Relaxed point defects in Cu3LiSiSe4 (Pnma)

Each is one defect in a periodic cell, named by the atoms that it adds and removes. Nearby atoms may have rearranged, and its site needn't be the most stable one. Unless it was free, the lattice is the bulk crystal's, which may come from another functional.

One interstitial H atom (Cu24HLi8Se32Si8, charge +1), loosely relaxed in r2SCAN:
73
Lattice="0 7.8324 -6.4761 0 7.8324 6.4761 13.5985 0 0" pbc="T T T"
Cu 11.483 7.807 -5.645
Se 5.862 5.899 -4.851
Se 2.362 7.768 -4.889
Se 9.163 7.687 -4.823
Se 12.465 9.748 -4.682
Si 1.213 5.929 -4.076
Cu 4.679 7.855 -4.06
Cu 7.875 9.735 -4.08
Li 10.655 5.841 -3.289
Li 2.865 9.806 -3.148
Cu 8.905 3.868 -2.44
Cu 5.739 5.868 -2.417
Cu 8.884 7.77 -2.423
Si 12.386 9.749 -2.386
Cu 8.905 11.702 -2.406
Se 1.12 5.861 -1.78
Se 4.425 3.777 -1.653
Se 0.927 1.948 -1.612
Se 11.217 3.789 -1.563
Se 4.437 7.904 -1.645
Se 11.212 7.908 -1.599
Se 7.743 9.738 -1.635
Se 4.443 11.607 -1.641
Se 11.234 11.601 -1.591
Se 7.942 5.815 -1.465
Se 0.912 9.754 -1.501
Se 7.956 13.655 -1.447
Cu 12.497 5.868 -0.855
Cu 2.142 7.781 -0.867
Si 5.6 9.748 -0.859
Cu 2.148 11.765 -0.891
Si 5.589 1.945 -0.83
Cu 2.091 3.903 -0.845
Cu 12.51 13.672 -0.822
Li 9.716 1.916 -0.047
Li 3.917 5.772 -0.041
Li 9.729 9.773 -0.048
Li 3.875 13.706 0.064
Cu 0.553 10.656 0.693
Cu 1.062 1.973 0.834
Cu 11.475 3.85 0.841
Si 8.032 5.822 0.83
Cu 11.438 7.745 0.787
Cu 11.609 11.688 0.806
Si 8.022 13.667 0.855
Se 5.626 9.843 1.444
Se 5.663 1.96 1.463
Se 2.381 4.013 1.574
Se 5.859 5.825 1.602
Se 12.637 5.819 1.601
Se 2.141 7.747 1.551
Se 9.189 11.822 1.64
Se 2.378 11.945 1.588
Se 12.655 13.697 1.619
Se 9.157 3.978 1.66
Se 9.138 7.68 1.653
Se 12.367 9.675 1.832
H 3.589 7.415 1.995
Cu 4.69 3.888 2.441
Si 1.158 5.766 2.416
Cu 7.832 9.763 2.41
Cu 4.727 11.794 2.447
Cu 5.347 7.857 2.646
Li 10.651 5.842 3.19
Li 2.921 9.839 3.286
Cu 5.758 5.764 4.093
Cu 8.88 7.784 4.063
Si 12.355 9.772 4.129
Se 1.126 5.865 4.699
Se 4.437 7.927 4.84
Se 7.735 9.753 4.847
Se 11.215 7.911 4.903
Cu 2.083 7.828 5.644

One interstitial H atom (Cu24HLi8Se32Si8, charge -1), loosely relaxed in r2SCAN:
73
Lattice="0 7.8324 -6.4761 0 7.8324 6.4761 13.5985 0 0" pbc="T T T"
Cu 11.451 7.844 -5.655
Se 2.33 7.7 -4.918
Se 5.609 9.728 -4.885
Se 9.126 7.732 -4.845
Se 12.452 9.778 -4.687
Si 1.187 5.867 -4.099
Cu 4.627 7.751 -4.05
Cu 7.818 9.846 -3.989
Li 10.618 5.861 -3.313
Li 2.963 9.787 -3.175
Cu 8.892 3.87 -2.409
Cu 5.667 5.818 -2.411
Cu 8.859 7.824 -2.441
Si 12.383 9.779 -2.386
Cu 8.889 11.707 -2.411
Se 1.102 5.898 -1.791
Se 4.319 3.865 -1.69
Se 0.92 1.937 -1.58
Se 11.239 3.808 -1.597
Se 4.412 7.944 -1.639
Se 11.203 7.942 -1.597
Se 0.935 9.798 -1.596
Se 7.729 9.764 -1.557
Se 11.22 11.621 -1.587
Se 4.424 11.666 -1.609
Se 7.914 5.854 -1.5
Se 7.893 13.65 -1.462
Cu 12.494 5.882 -0.851
Cu 12.51 13.695 -0.85
Cu 1.993 3.941 -0.783
Cu 2.089 7.829 -0.802
Si 5.543 9.796 -0.832
Cu 2.095 11.776 -0.812
Si 5.932 2.592 -0.585
Li 9.677 1.975 -0.122
H 6.687 3.799 -0.088
Li 3.873 5.865 0.043
Li 9.741 9.777 -0.029
Li 3.919 13.826 -0.027
Cu 11.488 3.889 0.812
Si 7.951 5.815 0.815
Cu 11.472 7.814 0.817
Cu 11.481 11.739 0.831
Si 7.997 13.7 0.835
Cu 1.074 1.961 0.866
Cu 1.06 9.755 0.861
Se 5.608 9.76 1.461
Se 2.373 4.023 1.606
Se 9.151 3.993 1.643
Se 12.644 5.859 1.596
Se 2.353 7.709 1.602
Se 9.142 7.663 1.625
Se 2.323 11.841 1.597
Se 9.151 11.854 1.644
Se 5.847 13.676 1.621
Se 12.625 13.71 1.596
Se 5.829 5.896 1.667
Se 12.432 9.773 1.783
Cu 7.862 9.736 2.271
Si 1.202 5.861 2.393
Cu 4.659 11.728 2.382
Cu 4.77 3.914 2.483
Cu 4.662 7.843 2.549
Li 10.657 5.817 3.156
Li 2.994 9.735 3.418
Cu 8.92 7.702 4.028
Si 12.377 9.779 4.092
Cu 5.631 6.047 4.153
Se 1.118 5.883 4.69
Se 7.781 9.704 4.713
Se 11.224 7.922 4.882
Se 4.506 8.074 4.918
Cu 2.207 7.83 5.556

One interstitial H atom (Cu24HLi8Se32Si8, atomic moments summing to 0.8 μB), loosely relaxed in r2SCAN:
73
Lattice="0 7.8324 -6.4761 0 7.8324 6.4761 13.5985 0 0" pbc="T T T"
Cu 11.475 7.84 -5.685
Se 2.344 7.738 -4.879
Se 9.134 7.724 -4.889
Se 12.458 9.78 -4.716
Si 1.193 5.883 -4.092
Cu 4.698 7.842 -4.116
Cu 7.887 9.826 -4.045
Li 10.622 5.88 -3.339
Li 2.939 9.784 -3.177
Cu 8.897 3.891 -2.484
Cu 8.9 7.872 -2.487
Cu 5.764 5.873 -2.388
Si 12.374 9.808 -2.414
Cu 8.868 11.771 -2.44
Se 1.108 5.884 -1.795
Se 4.441 3.871 -1.656
Se 4.432 7.91 -1.684
Se 0.926 1.983 -1.627
Se 7.74 1.967 -1.627
Se 11.222 3.812 -1.623
Se 11.223 7.96 -1.62
Se 0.929 9.818 -1.626
Se 7.738 9.791 -1.599
Se 4.416 11.568 -1.576
Se 11.215 11.656 -1.612
Se 8.015 5.881 -1.531
Se 7.811 13.703 -1.516
Cu 12.492 5.889 -0.862
Cu 2.099 7.843 -0.887
Cu 12.522 13.726 -0.864
Si 5.598 2.057 -0.794
Cu 2.106 3.947 -0.842
Si 5.578 9.723 -0.81
Cu 2.073 11.781 -0.805
Li 9.737 1.98 -0.079
Li 9.748 9.779 -0.065
Li 3.882 5.897 0.046
Li 3.838 13.755 0.051
Cu 1.066 1.999 0.817
Cu 11.532 3.905 0.784
Si 8.096 5.863 0.768
Cu 11.505 7.839 0.795
Cu 1.038 9.891 0.813
Cu 11.474 11.759 0.802
Si 7.96 13.706 0.799
Se 5.672 2.006 1.505
Se 5.965 5.818 1.505
Se 2.279 7.773 1.534
Se 5.596 9.633 1.508
Se 2.36 4.04 1.572
Se 9.214 4.019 1.624
Se 12.652 5.875 1.586
Se 9.187 7.725 1.625
Se 2.37 11.877 1.598
Se 9.125 11.852 1.586
Se 5.83 13.676 1.638
Se 12.642 13.716 1.581
Se 12.435 9.807 1.76
Si 1.203 5.891 2.371
Cu 7.832 9.785 2.403
Cu 4.745 11.663 2.406
Cu 4.661 3.951 2.474
Cu 4.517 7.595 2.486
Li 10.666 5.88 3.148
H 4.132 6.131 3.243
Li 2.937 9.789 3.302
Cu 5.536 5.855 4.017
Cu 8.851 7.803 4.03
Si 12.37 9.798 4.062
Se 1.143 5.902 4.681
Se 11.206 7.948 4.858
Se 4.413 8.08 4.933
Cu 2.056 7.866 5.676
